Relaxed structures from a DFT study of these cases:
- an inhibitor layer of HCOOH (bound by HCOOH + OH* → CHO2* + H2O) on amorphous HfO2 with 6.7 OH per nm²
- a full inhibitor layer of HCOOH (bound by HCOOH + OH* → CHO2* + H2O) on amorphous HfO2 with 6.7 OH per nm²

They can include metastable forms and reference structures, such as a clean host or a free molecule. Learned potentials proposed many of the starting structures, and made any amorphous part.

A slab (H14Hf28O63), relaxed in r2SCAN+rVV10 with the first 49 atoms held:
105
Lattice="11.0452 0 0 -0.3012 10.8186 0 0 0 30" pbc="T T F"
H 3.936 6.808 6
O 4.147 7.473 6.655
H 0.503 1.544 7.021
H 2.618 3.776 7.005
O 1.034 0.885 7.479
O 1.971 3.436 7.627
H 6.892 8.544 7.691
O 1.544 9.102 7.87
O 9.528 8.735 8.066
Hf 3.057 7.979 8.209
H 4.377 10.627 8.22
O 2.018 6.307 8.3
O 4.565 9.685 8.312
O 6.901 8.257 8.61
Hf -0.088 9.996 8.559
O 10.165 4.413 8.75
Hf 2.333 1.742 8.914
O 4.261 1.958 8.916
Hf 1.026 4.792 8.981
H 6.879 6.044 8.958
O 9.872 0.572 9.287
O 6.962 5.309 9.578
O 7.571 2.533 9.751
Hf 8.725 8.243 9.782
O 1.72 0.124 9.932
Hf 5.617 9.168 10.042
O 1.548 3.061 10.13
Hf 8.717 4.309 10.109
O 3.958 7.954 10.117
Hf 5.618 2.347 10.356
O 9.403 6.454 10.389
O 10.53 9.066 10.431
O 5.564 0.263 10.567
Hf 8.797 1.012 10.78
O 7.66 9.826 10.836
O 0.983 5.385 10.872
O 5.046 4.194 10.951
O 6.887 7.56 10.973
O 9.74 2.813 11.216
Hf 6.206 5.764 11.69
O 1.466 8.172 11.661
Hf 0.733 10.249 11.7
Hf -0.152 6.857 11.828
Hf 0.517 3.438 11.92
O 7.726 4.499 11.956
O 4.279 2.079 12.061
O 6.846 1.814 12.203
Hf 3.387 7.977 12.179
O 5.192 9.052 12.168
O 9.957 0.164 12.263
O 0.98 1.478 12.338
O 4.172 6.113 12.328
Hf 5.156 0.3 12.634
O 10.298 5.038 12.595
O 2.796 10.178 12.551
Hf 7.383 8.695 12.745
Hf 4.027 4.004 12.766
O 9.406 8.089 12.792
O 2.089 3.873 13.159
O 6.734 6.884 13.467
O 6.691 10.459 13.488
Hf 7.483 3.125 13.611
O 5.774 4.243 13.607
O 0.45 9.904 13.728
O 0.391 6.87 13.918
Hf 10.79 1.063 13.99
O -0.07 3.154 14.229
O 3.018 8.109 14.241
O 8.861 1.724 14.261
O 4.435 0.148 14.532
Hf 10.226 5.152 14.58
O 8.283 4.698 14.802
Hf 10.158 8.594 14.753
O 7.94 8.762 14.836
Hf 2.249 10.087 14.758
H 5.797 4.866 14.919
O 3.202 5.199 15.015
Hf 7.914 0.128 15.141
O 1.574 1.225 15.07
O 6.563 1.864 15.09
Hf 1.864 3.331 15.161
O 3.903 2.858 15.298
Hf 7.421 6.693 15.378
Hf 1.93 6.803 15.375
O 9.629 10.518 15.393
O 9.462 6.837 15.619
O 0.749 5.048 15.821
O 5.88 5.309 15.838
O 0.994 8.62 15.859
Hf 4.929 1.327 16.085
O 3.117 10.68 16.709
O 6.25 10.708 16.716
Hf 4.19 4.676 16.802
O 6.653 7.633 16.967
H 6.155 9.783 17.012
O 2.356 3.59 17.246
O 2.961 6.46 17.168
H 2.513 10.738 17.454
O 5.052 2.807 17.609
H 1.683 4.167 17.627
H 6.065 7.13 17.551
H 3.169 6.923 17.983
H 5.526 2.819 18.441
O 4.918 5.544 18.484
H 5.643 5.199 19.008

A slab (C7H14Hf28O70), relaxed in r2SCAN+rVV10 with the first 49 atoms held:
119
Lattice="11.0452 0 0 -0.3012 10.8186 0 0 0 30" pbc="T T F"
H 3.936 6.808 6
O 4.147 7.473 6.655
H 0.503 1.544 7.021
H 2.618 3.776 7.005
O 1.034 0.885 7.479
O 1.971 3.436 7.627
H 6.892 8.544 7.691
O 1.544 9.102 7.87
O 9.528 8.735 8.066
Hf 3.057 7.979 8.209
H 4.377 10.627 8.22
O 2.018 6.307 8.3
O 4.565 9.685 8.312
O 6.901 8.257 8.61
Hf -0.088 9.996 8.559
O 10.165 4.413 8.75
Hf 2.333 1.742 8.914
O 4.261 1.958 8.916
Hf 1.026 4.792 8.981
H 6.879 6.044 8.958
O 9.872 0.572 9.287
O 6.962 5.309 9.578
O 7.571 2.533 9.751
Hf 8.725 8.243 9.782
O 1.72 0.124 9.932
Hf 5.617 9.168 10.042
O 1.548 3.061 10.13
Hf 8.717 4.309 10.109
O 3.958 7.954 10.117
Hf 5.618 2.347 10.356
O 9.403 6.454 10.389
O 10.53 9.066 10.431
O 5.564 0.263 10.567
Hf 8.797 1.012 10.78
O 7.66 9.826 10.836
O 0.983 5.385 10.872
O 5.046 4.194 10.951
O 6.887 7.56 10.973
O 9.74 2.813 11.216
Hf 6.206 5.764 11.69
O 1.466 8.172 11.661
Hf 0.733 10.249 11.7
Hf -0.152 6.857 11.828
Hf 0.517 3.438 11.92
O 7.726 4.499 11.956
O 4.279 2.079 12.061
O 6.846 1.814 12.203
Hf 3.387 7.977 12.179
O 5.192 9.052 12.168
O 9.934 0.184 12.258
O 0.987 1.481 12.324
O 4.172 6.128 12.372
O 2.786 10.189 12.541
Hf 5.214 0.313 12.644
O 10.325 5.048 12.644
Hf 4.018 3.939 12.787
O 9.383 8.115 12.769
Hf 7.366 8.699 12.771
O 2.071 4.049 13.211
O 6.755 6.892 13.492
Hf 7.44 3.185 13.594
O 5.766 4.333 13.646
O 6.694 10.455 13.562
O 0.4 9.911 13.675
O 0.418 6.928 13.917
Hf 10.73 1.06 13.951
O -0.036 3.111 14.152
O 8.807 1.763 14.283
O 2.98 8.154 14.251
O 4.392 0.199 14.532
O 8.282 4.827 14.635
O 3.809 2.959 14.74
Hf 10.31 5.098 14.661
Hf 10.132 8.619 14.699
Hf 2.212 10.105 14.654
O 7.971 8.717 14.905
O 1.58 1.154 14.989
O 6.435 1.893 15.036
Hf 7.915 0.193 15.247
Hf 1.812 3.19 15.159
H 5.8 4.856 15.218
Hf 7.568 6.643 15.358
O 9.603 10.546 15.352
Hf 1.82 6.975 15.46
O 1.085 5.061 15.635
O 9.583 6.829 15.558
O 0.94 8.787 15.819
Hf 4.706 1.598 15.897
O 3.516 5.993 15.92
O 6.111 5.252 16.093
O 5.938 10.087 16.39
O 5.695 7.858 16.537
O 9.833 4.054 16.614
O 3.024 10.754 16.702
C 5.412 9.06 16.856
O 0.598 2.766 16.958
O 7.954 1.121 17.23
O 3.299 2.825 17.161
C 10.535 3.273 17.287
Hf 4.716 6.012 17.357
O 7.971 6.862 17.55
H 4.634 9.191 17.614
O 5.882 1.876 17.704
O 1.517 7.044 17.692
H 1.391 10.209 17.768
C 2.36 10.728 17.848
C 7.113 1.732 17.934
H 10.151 2.98 18.278
C 3.342 3.347 18.306
O 3.889 4.455 18.538
O 3.57 7.376 18.522
C 2.294 7.34 18.609
C 7.484 6.54 18.651
O 6.305 6.131 18.847
O 3.079 0.384 18.88
H 7.487 2.191 18.86
H 2.884 2.812 19.144
H 8.134 6.623 19.535
H 1.873 7.599 19.59
